Relaxed crystal structures

EuSi2 (P-3m1), relaxed in r2SCAN:
{"group": "P-3m1", "cell": {"a": 3.997, "c": 4.546}, "sites": [["Eu", "1a", 0, 0, 0], ["Si", "2d", "1/3", "2/3", 0.4427]]}

EuGeSi (P-3m1), relaxed in r2SCAN:
{"group": "P-3m1", "cell": {"a": 4.042, "c": 9.475}, "sites": [["Eu", "2c", 0, 0, 0.2359], ["Si", "2d", "1/3", "2/3", 0.9723], ["Ge", "2d", "1/3", "2/3", 0.449]]}

Eu2GaGe3 (P-3m1), relaxed in r2SCAN:
{"group": "P-3m1", "cell": {"a": 8.288, "c": 4.733}, "sites": [["Eu", "1a", 0, 0, 0], ["Eu", "3e", 0.5, 0, 0], ["Ga", "2d", "1/3", "2/3", 0.5918], ["Ge", "6i", 0.1669, 0.8331, 0.4133]]}

Eu2GaSi3 (P-3m1), relaxed in r2SCAN:
{"group": "P-3m1", "cell": {"a": 8.151, "c": 4.431}, "sites": [["Eu", "1a", 0, 0, 0], ["Eu", "3e", 0.5, 0, 0], ["Ga", "2d", "1/3", "2/3", 0.5318], ["Si", "6i", 0.1647, 0.8353, 0.4728]]}

BaEuSi4 (P-3m1), relaxed in r2SCAN:
{"group": "P-3m1", "cell": {"a": 4.02, "c": 9.959}, "sites": [["Eu", "1a", 0, 0, 0], ["Ba", "1b", 0, 0, 0.5], ["Si", "2d", "1/3", "2/3", 0.2019], ["Si", "2d", "1/3", "2/3", 0.7358]]}

EuGaGe (P-3m1), relaxed in r2SCAN:
{"group": "P-3m1", "cell": {"a": 4.196, "c": 9.133}, "sites": [["Eu", "1a", 0, 0, 0], ["Eu", "1b", 0, 0, 0.5], ["Ge", "2d", "1/3", "2/3", 0.2222], ["Ga", "2d", "1/3", "2/3", 0.7198]]}

CaEuSi4 (P-3m1), relaxed in r2SCAN:
{"group": "P-3m1", "cell": {"a": 3.933, "c": 9.581}, "sites": [["Eu", "1a", 0, 0, 0], ["Ca", "1b", 0, 0, 0.5], ["Si", "2d", "1/3", "2/3", 0.2118], ["Si", "2d", "1/3", "2/3", 0.7102]]}

La2EuMg3 (P-3m1), relaxed in r2SCAN:
{"group": "P-3m1", "cell": {"a": 5.651, "c": 6.931}, "sites": [["Eu", "1a", 0, 0, 0], ["La", "2d", "1/3", "2/3", 0.6721], ["Mg", "1b", 0, 0, 0.5], ["Mg", "2d", "1/3", "2/3", 0.1724]]}
